Relaxed structures: Al0.8125Ga0.1875As/In0.4375Al0.25Ga0.3125P on GaAs(001)

Each layer is strained to the substrate's lattice, and an alloy is one quasirandom cell.

A superlattice of the two layers (Al25As24Ga11In12P24), relaxed in r2SCAN:
96
Lattice="7.9917 0 0 0 7.9917 0 0 0 33.8849" pbc="T T T"
Al 0.016 7.973 0.736
Al 3.978 7.973 0.742
Al 0.016 4.013 0.776
Ga 3.978 4.013 0.79
As 5.993 7.975 2.135
As 1.99 3.997 2.208
As 5.997 4.011 2.169
As 1.997 7.989 2.172
Al 1.996 1.99 3.589
Al 5.99 1.99 3.554
Al 1.996 6 3.591
Ga 5.99 5.998 3.584
As 4.002 1.992 4.984
As 7.979 1.996 4.983
As 3.994 6.001 4.998
As 7.99 5.997 4.999
Al 3.999 0.004 6.406
Al 7.985 0.004 6.4
Ga 3.997 3.994 6.401
Al 7.984 3.993 6.396
As 1.995 0 7.806
As 5.992 0 7.812
As 1.991 3.995 7.815
As 5.995 3.995 7.821
Al 1.995 1.992 9.222
Al 5.991 1.992 9.223
Al 1.995 5.998 9.223
Al 5.991 5.999 9.224
As 3.994 1.981 10.629
As 7.987 1.985 10.632
As 3.994 6.01 10.633
As 7.987 6.005 10.636
Ga 3.997 3.993 12.016
Al 7.988 3.993 12.019
Al 3.995 0.001 12.071
Al 7.987 0.001 12.071
As 1.996 3.992 13.414
As 5.992 3.977 13.426
As 1.997 0.005 13.486
As 5.99 0.009 13.498
Al 2.004 5.962 14.847
Al 2.003 2.031 14.865
Al 5.983 2.026 14.902
Ga 5.986 5.956 14.857
As 0.004 5.911 16.237
As 0.015 2.087 16.272
As 3.975 2.097 16.295
As 3.988 5.896 16.258
Ga 0.012 4.017 17.756
Al 3.979 4.015 17.799
In 0.019 7.978 17.791
In 3.972 7.976 17.8
P 6.012 4 19.055
P 1.974 4.094 19.134
P 5.996 0.006 19.269
P 1.992 7.903 19.35
Al 1.974 5.945 20.647
In 1.973 2.058 20.68
In 6.027 2.062 20.688
In 6.024 5.939 20.687
P 3.879 5.871 22.035
P 0.123 5.973 22.138
P 3.998 2.105 22.167
P 0.007 1.998 22.267
Al 0.035 4.022 23.5
Al 3.963 4.029 23.492
Ga 0.045 7.945 23.521
In 3.965 7.947 23.492
P 5.995 4.106 24.73
P 1.998 3.997 24.842
P 6.093 7.883 24.871
P 1.912 7.991 24.981
In 6.013 2.048 26.216
Ga 1.982 2.052 26.228
Ga 1.985 5.943 26.217
Ga 6.017 5.94 26.205
P 0.006 5.884 27.537
P 4 5.897 27.499
P 0.111 2.11 27.649
P 3.889 2.094 27.611
Ga 0.043 4.037 29.001
Al 3.966 4.033 28.964
In 0.045 7.957 28.987
In 3.958 7.954 28.974
P 5.99 4.007 30.236
P 5.993 0.006 30.425
P 2.014 4.123 30.367
P 2.006 7.881 30.557
In 2.002 2.052 31.856
In 5.991 2.058 31.853
In 5.99 5.95 31.862
Al 2.002 5.955 31.893
P 0.093 5.968 33.308
P 3.905 5.968 33.315
P 3.997 2.02 33.394
P 7.99 2.02 33.391
